Relaxed structures from a DFT study of MoO(HCl)NCl2 adsorbed on Mo/N-terminated β-Mo2N(001)

They can include metastable forms and reference structures, such as a clean host or a free molecule. Learned potentials proposed many of the starting structures, and made any amorphous part.

A slab (Cl3HMo73N37O), relaxed in rev-vdW-DF2 with the first 72 atoms held:
115
Lattice="12.0037 0 0 -3.0009 9.0027 0 0 0 27.5" pbc="T T F"
Mo 1.511 1.5 6
Mo 7.512 1.5 6
Mo -1.49 4.501 6
Mo 4.511 4.501 6
Mo 1.51 7.502 6
Mo 7.512 7.502 6
N 0.01 0 6.094
N 6.012 0 6.094
N 3.011 3.001 6.094
N 9.013 3.001 6.094
N 0.01 6.002 6.094
N 6.012 6.002 6.094
Mo 4.511 1.5 6.189
Mo 10.513 1.5 6.189
Mo 1.511 4.501 6.189
Mo 7.512 4.501 6.189
Mo -1.49 7.502 6.189
Mo 4.511 7.502 6.189
Mo 3.011 0 7.997
Mo 9.013 0 7.997
Mo 0.01 3.001 7.997
Mo 6.012 3.001 7.997
Mo 3.011 6.002 7.997
Mo 9.013 6.002 7.997
N 1.511 1.5 8.091
N 7.512 1.5 8.091
N -1.49 4.501 8.091
N 4.511 4.501 8.091
N 1.51 7.502 8.091
N 7.512 7.502 8.091
Mo 0.01 0 8.185
Mo 6.012 0 8.185
Mo 3.011 3.001 8.185
Mo 9.013 3.001 8.185
Mo 0.01 6.002 8.185
Mo 6.012 6.002 8.185
Mo 4.511 1.5 9.993
Mo 10.513 1.5 9.993
Mo 1.511 4.501 9.993
Mo 7.512 4.501 9.993
Mo -1.49 7.502 9.993
Mo 4.511 7.502 9.993
N 3.011 0 10.088
N 9.013 0 10.088
N 0.01 3.001 10.088
N 6.012 3.001 10.088
N 3.011 6.002 10.088
N 9.013 6.002 10.088
Mo 1.511 1.5 10.182
Mo 7.512 1.5 10.182
Mo -1.49 4.501 10.182
Mo 4.511 4.501 10.182
Mo 1.51 7.502 10.182
Mo 7.512 7.502 10.182
Mo 0.01 0 11.99
Mo 6.012 0 11.99
Mo 3.011 3.001 11.99
Mo 9.013 3.001 11.99
Mo 0.01 6.002 11.99
Mo 6.012 6.002 11.99
N 4.511 1.5 12.084
N 10.513 1.5 12.084
N 1.511 4.501 12.084
N 7.512 4.501 12.084
N -1.49 7.502 12.084
N 4.511 7.502 12.084
Mo 3.011 0 12.178
Mo 9.013 0 12.178
Mo 0.01 3.001 12.178
Mo 6.012 3.001 12.178
Mo 3.011 6.002 12.178
Mo 9.013 6.002 12.178
N 3.002 3.01 14.032
N 9.015 3.003 14.049
N -0.008 6.009 14.042
N 3.011 8.999 14.027
N 0.006 0 14.053
Mo 1.516 1.52 14.114
Mo 7.495 1.496 14.115
Mo 4.503 4.477 14.139
N 6.024 5.99 14.051
Mo 1.523 7.509 14.104
Mo -1.499 4.504 14.162
Mo 7.519 7.496 14.162
Mo 4.517 1.493 14.262
Mo 10.52 1.513 14.262
Mo 1.512 4.524 14.262
Mo 7.539 4.524 14.253
Mo -1.52 7.487 14.254
Mo 4.496 7.486 14.261
Mo 9.031 0.007 15.96
Mo -0.006 3.005 15.971
Mo 9.046 3.017 16.044
Mo -0.001 5.974 16.033
Mo 3.011 5.999 15.966
Mo 6.011 6.043 16.039
Mo 9.013 6.011 15.967
Mo 8.963 8.995 16.046
Mo 3.039 0.064 16.143
Mo 3.055 2.973 16.119
Mo 5.986 2.967 16.091
Mo 5.961 0.047 16.196
N 1.435 1.523 16.215
N 7.578 1.489 16.215
N 4.517 4.546 16.236
N 1.504 7.434 16.226
N -1.505 4.521 16.357
N 7.515 7.491 16.363
O 3.048 0.108 18.08
Mo 4.55 1.317 18.106
N 5.883 0.13 18.159
Cl 2.754 3.243 18.536
Cl 6.15 3.188 18.538
H 3.1 0.076 20.045
Cl 3.906 0.735 20.846

A slab (Cl3HMo73N37O), relaxed in rev-vdW-DF2 with the first 72 atoms held:
115
Lattice="12.0037 0 0 -3.0009 9.0027 0 0 0 27.5" pbc="T T F"
Mo 1.511 1.5 6
Mo 7.512 1.5 6
Mo -1.49 4.501 6
Mo 4.511 4.501 6
Mo 1.51 7.502 6
Mo 7.512 7.502 6
N 0.01 0 6.094
N 6.012 0 6.094
N 3.011 3.001 6.094
N 9.013 3.001 6.094
N 0.01 6.002 6.094
N 6.012 6.002 6.094
Mo 4.511 1.5 6.189
Mo 10.513 1.5 6.189
Mo 1.511 4.501 6.189
Mo 7.512 4.501 6.189
Mo -1.49 7.502 6.189
Mo 4.511 7.502 6.189
Mo 3.011 0 7.997
Mo 9.013 0 7.997
Mo 0.01 3.001 7.997
Mo 6.012 3.001 7.997
Mo 3.011 6.002 7.997
Mo 9.013 6.002 7.997
N 1.511 1.5 8.091
N 7.512 1.5 8.091
N -1.49 4.501 8.091
N 4.511 4.501 8.091
N 1.51 7.502 8.091
N 7.512 7.502 8.091
Mo 0.01 0 8.185
Mo 6.012 0 8.185
Mo 3.011 3.001 8.185
Mo 9.013 3.001 8.185
Mo 0.01 6.002 8.185
Mo 6.012 6.002 8.185
Mo 4.511 1.5 9.993
Mo 10.513 1.5 9.993
Mo 1.511 4.501 9.993
Mo 7.512 4.501 9.993
Mo -1.49 7.502 9.993
Mo 4.511 7.502 9.993
N 3.011 0 10.088
N 9.013 0 10.088
N 0.01 3.001 10.088
N 6.012 3.001 10.088
N 3.011 6.002 10.088
N 9.013 6.002 10.088
Mo 1.511 1.5 10.182
Mo 7.512 1.5 10.182
Mo -1.49 4.501 10.182
Mo 4.511 4.501 10.182
Mo 1.51 7.502 10.182
Mo 7.512 7.502 10.182
Mo 0.01 0 11.99
Mo 6.012 0 11.99
Mo 3.011 3.001 11.99
Mo 9.013 3.001 11.99
Mo 0.01 6.002 11.99
Mo 6.012 6.002 11.99
N 4.511 1.5 12.084
N 10.513 1.5 12.084
N 1.511 4.501 12.084
N 7.512 4.501 12.084
N -1.49 7.502 12.084
N 4.511 7.502 12.084
Mo 3.011 0 12.178
Mo 9.013 0 12.178
Mo 0.01 3.001 12.178
Mo 6.012 3.001 12.178
Mo 3.011 6.002 12.178
Mo 9.013 6.002 12.178
N 9.001 3.01 14.047
N -2.995 8.995 14.041
Mo 1.484 1.495 14.086
Mo 7.523 1.517 14.115
N 3.01 2.994 14.05
N 0.017 5.99 14.051
N 5.994 6.013 14.053
Mo 7.538 7.519 14.148
N 3.01 8.999 14.05
Mo 10.507 1.494 14.23
Mo 1.532 4.526 14.246
Mo 4.486 4.486 14.175
Mo 10.509 4.466 14.158
Mo 1.534 7.488 14.158
Mo 4.509 1.524 14.258
Mo 7.503 4.523 14.258
Mo -1.489 7.477 14.256
Mo 4.476 7.478 14.261
Mo 0.025 8.999 15.941
Mo 5.952 0.022 16.041
Mo 9.012 0.03 16.05
Mo 6.009 3 15.972
Mo 3.017 6.022 15.964
Mo 6.023 5.984 16.037
Mo 9.02 5.995 15.971
Mo 0.016 6.054 16.04
Mo 11.921 0.05 16.145
Mo 0.051 2.999 16.051
Mo 9.105 2.976 16.135
Mo 2.973 3.1 16.094
N 1.566 1.439 16.154
N 7.461 1.531 16.211
N 4.525 4.53 16.341
N -1.451 4.55 16.262
N 7.519 7.438 16.268
N 1.531 7.497 16.351
N 9.138 0.164 18.085
Cl 1.495 3.718 18.053
Mo 10.388 1.35 18.198
O 8.967 8.999 18.201
Cl 8.86 3.26 18.543
H 0.706 0.306 18.756
Cl 11.279 1.898 20.313

A slab (Cl3HMo73N37O), relaxed in rev-vdW-DF2 with the first 72 atoms held:
115
Lattice="12.0037 0 0 -3.0009 9.0027 0 0 0 27.5" pbc="T T F"
Mo 1.511 1.5 6
Mo 7.512 1.5 6
Mo -1.49 4.501 6
Mo 4.511 4.501 6
Mo 1.51 7.502 6
Mo 7.512 7.502 6
N 0.01 0 6.094
N 6.012 0 6.094
N 3.011 3.001 6.094
N 9.013 3.001 6.094
N 0.01 6.002 6.094
N 6.012 6.002 6.094
Mo 4.511 1.5 6.189
Mo 10.513 1.5 6.189
Mo 1.511 4.501 6.189
Mo 7.512 4.501 6.189
Mo -1.49 7.502 6.189
Mo 4.511 7.502 6.189
Mo 3.011 0 7.997
Mo 9.013 0 7.997
Mo 0.01 3.001 7.997
Mo 6.012 3.001 7.997
Mo 3.011 6.002 7.997
Mo 9.013 6.002 7.997
N 1.511 1.5 8.091
N 7.512 1.5 8.091
N -1.49 4.501 8.091
N 4.511 4.501 8.091
N 1.51 7.502 8.091
N 7.512 7.502 8.091
Mo 0.01 0 8.185
Mo 6.012 0 8.185
Mo 3.011 3.001 8.185
Mo 9.013 3.001 8.185
Mo 0.01 6.002 8.185
Mo 6.012 6.002 8.185
Mo 4.511 1.5 9.993
Mo 10.513 1.5 9.993
Mo 1.511 4.501 9.993
Mo 7.512 4.501 9.993
Mo -1.49 7.502 9.993
Mo 4.511 7.502 9.993
N 3.011 0 10.088
N 9.013 0 10.088
N 0.01 3.001 10.088
N 6.012 3.001 10.088
N 3.011 6.002 10.088
N 9.013 6.002 10.088
Mo 1.511 1.5 10.182
Mo 7.512 1.5 10.182
Mo -1.49 4.501 10.182
Mo 4.511 4.501 10.182
Mo 1.51 7.502 10.182
Mo 7.512 7.502 10.182
Mo 0.01 0 11.99
Mo 6.012 0 11.99
Mo 3.011 3.001 11.99
Mo 9.013 3.001 11.99
Mo 0.01 6.002 11.99
Mo 6.012 6.002 11.99
N 4.511 1.5 12.084
N 10.513 1.5 12.084
N 1.511 4.501 12.084
N 7.512 4.501 12.084
N -1.49 7.502 12.084
N 4.511 7.502 12.084
Mo 3.011 0 12.178
Mo 9.013 0 12.178
Mo 0.01 3.001 12.178
Mo 6.012 3.001 12.178
Mo 3.011 6.002 12.178
Mo 9.013 6.002 12.178
N 5.993 0.009 14.043
N 9.014 2.995 14.029
N 0.012 6.005 14.048
N 6.002 6.006 14.037
Mo 7.531 1.5 14.102
N 3.005 3.001 14.053
Mo 4.512 4.525 14.106
Mo 10.497 4.498 14.107
Mo 7.504 7.478 14.131
N -2.981 8.991 14.052
Mo 1.516 1.496 14.163
Mo 1.499 7.508 14.163
Mo 4.48 1.483 14.255
Mo 10.498 1.486 14.268
Mo 1.519 4.517 14.261
Mo 7.526 4.495 14.254
Mo -1.47 7.52 14.259
Mo 4.512 7.525 14.257
Mo 0.008 0.048 16.04
Mo 3.013 0.013 15.966
Mo 0.026 3.012 15.956
Mo 2.964 2.991 16.046
Mo 0.046 6.018 16.044
Mo 3.001 6.006 15.968
Mo 3.001 8.978 16.033
Mo 6.009 8.991 15.962
Mo 6.028 3.042 16.123
Mo 6.079 5.966 16.124
Mo 9 5.976 16.076
N 7.523 1.436 16.222
Mo 8.944 3.065 16.188
N -1.43 4.488 16.202
N 4.443 4.53 16.203
N 7.528 7.548 16.227
N 1.513 1.493 16.362
N 1.498 7.523 16.355
N 6.058 3.099 18.103
O 8.946 3.126 18.112
Mo 7.488 4.334 18.174
Cl 9.231 6.199 18.484
Cl 5.82 6.254 18.517
H 5.525 2.671 18.867
Cl 7.413 4.108 20.533
